Relaxed structures: Fm-3m Co2MnSn(100) on Fm-3m TiC(100)

1 cell of Co2MnSn(100) on 2 of TiC(100), with [01-1] along [001]; the film is strained by +3.1% and +3.1% in the plane and −3.4% along its normal. The learned potential PET-MAD placed the film on the substrate, for up to three pairs of terminations. DFT then relaxed up to 6 Å on each side of the interface, with the rest of the substrate held and the rest of the film rigid, and the same atoms of each slab alone.

The interface (12 C, 8 Co, 4 Mn, 4 Sn and 12 Ti atoms), relaxed in r2SCAN+rVV10:
40
Lattice="3.0589 3.0589 0 -3.0589 3.0589 0 0 0 35.84" pbc="T T F"
C -0.001 3.059 6.593
C 3.058 3.059 6.593
Ti 1.528 1.53 6.694
Ti 1.528 4.589 6.694
Ti -0.001 0.002 8.783
C 1.528 1.529 8.766
Ti -0.001 3.061 8.783
C 1.528 4.588 8.766
Ti -1.53 1.532 10.927
Ti 1.528 1.532 10.927
C 0 3.058 10.919
C 3.058 3.058 10.919
Ti -0.001 0.001 13.087
C -1.53 1.53 13.082
C 1.529 1.53 13.082
Ti -0.001 3.059 13.091
Ti -1.53 1.53 15.224
Ti 1.529 1.53 15.224
C -0.001 3.059 15.246
C -0.001 0 15.253
Ti 0 3.059 17.346
Ti 3.058 3.059 17.338
C -1.53 1.53 17.375
C 1.529 1.53 17.375
Co 1.529 1.529 19.218
Co 1.528 4.588 19.218
Mn -0.001 3.058 20.621
Sn 3.058 3.058 20.655
Co 1.528 1.529 22.062
Co 1.528 4.588 22.062
Sn -0.001 3.058 23.511
Mn 3.058 3.058 23.513
Co 1.528 1.529 24.958
Co 1.528 4.588 24.958
Mn -0.001 3.058 26.392
Sn 3.058 3.058 26.392
Co 1.528 1.529 27.826
Co 1.528 4.588 27.826
Sn -0.001 3.058 29.259
Mn 3.058 3.058 29.259

The strained slab of Fm-3m Co2MnSn(100) alone (8 Co, 4 Mn and 4 Sn atoms), relaxed in r2SCAN+rVV10:
16
Lattice="3.0589 3.0589 0 -3.0589 3.0589 0 0 0 23.04" pbc="T T F"
Co 1.527 1.527 6.389
Co 1.528 4.589 6.389
Sn 3.056 3.057 7.892
Mn -0.002 3.058 7.95
Co 1.527 1.528 9.36
Co 1.528 4.588 9.36
Sn -0.002 3.058 10.805
Mn 3.057 3.058 10.785
Co 1.528 1.529 12.237
Co 1.528 4.588 12.237
Mn -0.002 3.059 13.671
Sn 3.057 3.059 13.671
Co 1.528 1.529 15.104
Co 1.528 4.588 15.104
Sn -0.002 3.059 16.538
Mn 3.057 3.059 16.538

The interface (12 C, 8 Co, 4 Mn, 4 Sn and 12 Ti atoms), relaxed in r2SCAN+rVV10:
40
Lattice="3.0589 3.0589 0 -3.0589 3.0589 0 0 0 36" pbc="T T F"
C -0.001 3.059 6.553
C 3.058 3.059 6.553
Ti 1.528 1.53 6.654
Ti 1.528 4.589 6.654
Ti -0.001 0.002 8.743
C 1.528 1.529 8.726
Ti -0.001 3.061 8.743
C 1.528 4.588 8.726
Ti -1.53 1.532 10.887
Ti 1.528 1.532 10.887
C 0 3.058 10.88
C 3.058 3.058 10.88
Ti -0.001 0.001 13.035
C -1.53 1.53 13.044
Ti 0 3.06 13.035
C 1.529 1.53 13.053
C -0.001 0.001 15.218
Ti -1.53 1.53 15.175
Ti 1.529 1.53 15.173
C -0.001 3.059 15.218
Ti 0 0.001 17.281
C -1.53 1.53 17.329
Ti 0 3.06 17.281
C 1.529 1.53 17.427
Sn -1.529 1.53 19.536
Mn 1.529 1.53 19.494
Co 0 0.001 20.892
Co 0 3.06 20.892
Mn -1.529 1.53 22.391
Sn 1.53 1.53 22.38
Co 0 0 23.814
Co 0 3.059 23.814
Sn -1.529 1.53 25.263
Mn 1.53 1.53 25.263
Co 0 0 26.697
Co 0 3.059 26.697
Mn -1.529 1.53 28.13
Sn 1.53 1.53 28.13
Co 0 0 29.564
Co 0 3.059 29.564

The strained slab of Fm-3m Co2MnSn(100) alone (8 Co, 4 Mn and 4 Sn atoms), relaxed in r2SCAN+rVV10:
16
Lattice="3.0589 3.0589 0 -3.0589 3.0589 0 0 0 23.04" pbc="T T F"
Sn -1.527 1.53 6.414
Mn -1.527 4.588 6.514
Co -3.057 3.059 7.866
Co 0.003 3.059 7.866
Mn -1.527 1.529 9.349
Sn -1.527 4.588 9.372
Co -3.056 3.059 10.79
Co 0.003 3.059 10.79
Sn -1.527 1.53 12.237
Mn -1.527 4.588 12.237
Co -3.056 3.059 13.671
Co 0.003 3.059 13.671
Mn -1.527 1.53 15.104
Sn -1.527 4.588 15.104
Co -3.056 3.059 16.538
Co 0.003 3.059 16.538
